Relaxed crystal structures

EuNiO3 (Pnma), relaxed in r2SCAN:
{"group": "Pnma", "cell": {"a": 5.336, "b": 7.566, "c": 5.314}, "sites": [["Eu", "4c", 0.0406, 0.25, 0.4946], ["Ni", "4a", 0, 0, 0], ["O", "4c", 0.4901, 0.25, 0.5707], ["O", "8d", 0.2034, 0.5355, 0.7036]]}

La2NiScO6 (P21/c), relaxed in r2SCAN:
{"group": "P2_1/n", "cell": {"a": 5.618, "b": 5.676, "c": 7.713, "beta": 89.71}, "sites": [["La", "4e", 0.9918, 0.0371, 0.2504], ["Ni", "2b", 0.5, 0, 0], ["Sc", "2c", 0, 0.5, 0], ["O", "4e", 0.0751, 0.4837, 0.2641], ["O", "4e", 0.7103, 0.2867, 0.0418], ["O", "4e", 0.2186, 0.2081, 0.9606]]}
